Relaxed surfaces of Bi2Mo3O12 (P21/c)

Miller indices refer to the conventional cell with roughly a = 7.7 Å, b = 11.4 Å, c = 11.8 Å, beta = 114.3°. A slab's termination, or an adsorbate's site, needn't be the most stable one. Unless it was free, the lattice is the bulk crystal's, which may come from another functional.

A (010) slab (8 Bi, 12 Mo and 48 O atoms), relaxed in r2SCAN+rVV10:
68
Lattice="7.6777 0 0 2.6502 10.723 0 0 0 25.3385" pbc="T T F"
O 1.925 6.206 7.271
O 3.133 2.557 7.518
O 6.367 2.997 7.548
O 9.871 8.901 7.53
O 5.872 6.012 7.554
O 5.291 10.613 7.683
Mo 2.028 7.434 8.415
Bi 6.741 0.911 8.532
Mo 6.102 4.488 8.473
Bi 5.75 8.039 8.546
Mo 2.87 1.321 8.626
O 7.962 7.664 9.131
O 1.057 1.639 9.22
O 3.777 7.331 9.2
O 4.628 0.999 9.337
O 4.695 4.291 9.518
O 7.509 4.754 9.496
O 9.825 9.991 10.182
O 6.514 2.206 10.32
O 1.859 6.201 10.343
O 4.872 9.792 10.304
O 6.016 6.957 10.418
O 3.013 2.233 10.613
Mo 7.828 6.56 10.966
Mo 4.791 2.248 11.153
Bi 0.859 2.793 11.205
Bi 4.003 6.158 11.199
Mo 3.473 9.847 11.331
O 8.117 7.86 12.049
O 3.284 8.15 12.008
O 0.775 0.796 12.099
O 4.918 3.739 12.089
O 7.549 5.219 12.092
O 5.005 1.018 12.313
O 5.323 9.705 13.025
O 2.779 5.504 13.247
O 5.41 6.984 13.25
O 9.553 9.927 13.239
O 7.044 2.573 13.331
O 2.211 2.863 13.29
Mo 6.855 0.876 14.007
Bi 6.325 4.565 14.14
Bi 9.469 7.93 14.133
Mo 5.537 8.475 14.185
Mo 2.5 4.163 14.372
O 7.315 8.49 14.725
O 4.312 3.766 14.921
O 5.456 0.931 15.035
O 8.469 4.522 14.995
O 3.814 8.517 15.019
O 0.503 0.732 15.157
O 2.819 5.969 15.843
O 5.633 6.432 15.82
O 5.7 9.725 16.002
O 6.551 3.392 16.138
O 9.271 9.084 16.118
O 2.366 3.059 16.208
Mo 7.458 9.402 16.712
Bi 4.577 2.684 16.793
Bi 3.587 9.812 16.807
Mo 8.3 3.289 16.923
Mo 4.226 6.235 16.866
O 5.037 0.11 17.656
O 0.457 1.822 17.808
O 4.456 4.711 17.784
O 3.961 7.726 17.791
O 7.194 8.166 17.821
O 8.403 4.517 18.067
